Relaxed point defects in Zr2Al3C4 (P63/mmc)

Each is one defect in a periodic cell, named by the atoms that it adds and removes. Nearby atoms may have rearranged, and its site needn't be the most stable one. Unless it was free, the lattice is the bulk crystal's, which may come from another functional.

B in place of one C atom (Al42BC55Zr28), relaxed in PBEsol:
126
Lattice="-1.6686 -8.6706 0 -6.6746 5.7804 0 -10.0119 11.5607 -22.1015" pbc="T T T"
Zr -11.675 6.748 -20.788
Zr -15.027 6.76 -20.817
Zr -16.679 9.637 -20.783
Zr -13.344 9.633 -20.808
Zr -10.014 9.62 -20.822
Zr -14.999 12.532 -20.815
Zr -11.673 12.524 -20.781
C -16.664 7.691 -19.312
C -13.369 7.74 -19.317
C -10.006 7.739 -19.317
C -14.987 10.603 -19.314
C -11.686 10.564 -19.313
C -13.379 13.482 -19.256
B -11.675 4.819 -19.248
Al -11.676 2.793 -18.584
Al -13.412 5.847 -18.593
Al -9.924 5.837 -18.582
Al -15.019 8.685 -18.569
Al -11.687 8.661 -18.57
Al -13.335 11.532 -18.577
Al -15.04 14.465 -18.579
Al -11.68 4.818 -16.856
C -11.68 2.888 -16.565
C -13.354 5.781 -16.57
C -10.01 5.785 -16.565
C -15.019 8.676 -16.563
C -11.684 8.668 -16.563
C -8.344 8.672 -16.567
C -13.345 11.56 -16.568
Al -13.35 13.488 -16.647
Al -10.012 1.929 -16.491
Al -8.344 4.823 -16.485
Al -13.353 7.704 -16.479
Al -10.012 7.708 -16.478
Al -11.677 10.596 -16.489
Al -11.681 2.942 -14.569
Al -13.328 5.738 -14.576
Al -10.059 5.755 -14.568
Al -8.317 8.659 -14.557
Al -13.35 11.59 -14.556
Al -8.344 2.89 -14.546
Al -11.681 8.674 -14.546
C -10.018 1.929 -13.89
C -8.35 4.824 -13.893
C -13.349 7.695 -13.894
C -10.01 7.702 -13.895
C -11.681 10.609 -13.89
C -8.336 -0.961 -13.832
C -11.687 4.817 -13.786
Zr -10.004 9.641 -12.35
Zr -8.332 0.957 -12.337
Zr -13.348 3.855 -12.326
Zr -10.014 3.856 -12.332
Zr -6.674 3.86 -12.34
Zr -11.684 6.737 -12.338
Zr -8.348 6.743 -12.338
C -11.681 8.674 -11.059
C -10.009 0 -11.048
C -6.677 -0.002 -11.035
C -11.677 2.887 -11.043
C -8.341 2.892 -11.049
C -10.012 5.779 -11.044
C -6.679 5.782 -11.04
Zr -10.007 1.927 -9.76
Zr -6.667 1.933 -9.76
Zr -11.682 4.814 -9.75
Zr -8.348 4.818 -9.756
Zr -5.005 4.809 -9.76
Zr -10.021 7.713 -9.763
Zr -8.347 -0.965 -9.74
C -5.004 0.977 -8.264
C -6.66 3.848 -8.264
C -10.019 9.626 -8.27
C -6.669 -1.93 -8.178
C -8.341 0.967 -8.185
C -10.009 3.853 -8.19
C -8.345 6.743 -8.183
Al -4.999 -2.932 -7.539
Al -10.044 0.019 -7.539
Al -6.643 0.021 -7.54
Al -8.31 2.91 -7.539
Al -5.002 2.891 -7.516
Al -6.674 5.743 -7.54
Al -10.044 5.798 -7.54
Al -6.67 -1.926 -5.65
Al -8.34 0.964 -5.636
Al -10.008 3.854 -5.624
Al -8.339 6.745 -5.641
C -5.002 -2.89 -5.529
C -10.008 0.001 -5.529
C -6.671 0 -5.53
C -3.333 0.001 -5.53
C -8.339 2.891 -5.529
C -5.001 2.891 -5.516
C -6.67 5.782 -5.529
Al -5.001 -4.816 -5.401
Al -5.002 0.963 -5.415
Al -6.671 3.855 -5.415
Al -3.299 -5.8 -3.524
Al -5.005 -2.847 -3.527
Al -6.703 -0.019 -3.526
Al -3.299 -0.014 -3.527
Al -8.371 2.871 -3.527
Al -5.003 2.89 -3.501
Al -6.669 5.821 -3.526
C -4.99 -4.808 -2.875
C -5 0.951 -2.871
C -6.681 3.861 -2.869
C -6.672 -1.921 -2.784
C -3.332 -1.925 -2.796
C -8.34 0.96 -2.787
C -1.658 0.965 -2.785
Zr -3.335 -3.856 -1.304
Zr -6.677 -3.84 -1.304
Zr -8.34 -0.961 -1.275
Zr -5.005 -0.958 -1.302
Zr -1.663 -0.96 -1.304
Zr -6.678 1.92 -1.306
Zr -3.322 1.928 -1.3
C -3.341 -5.777 -0.003
C -5.004 -2.889 -0.012
C -1.664 -2.89 -0.016
C -6.663 0.008 -0.003
C -3.332 0.005 -0.009
C -5.001 2.892 -0.021
C -6.671 5.777 -0.004
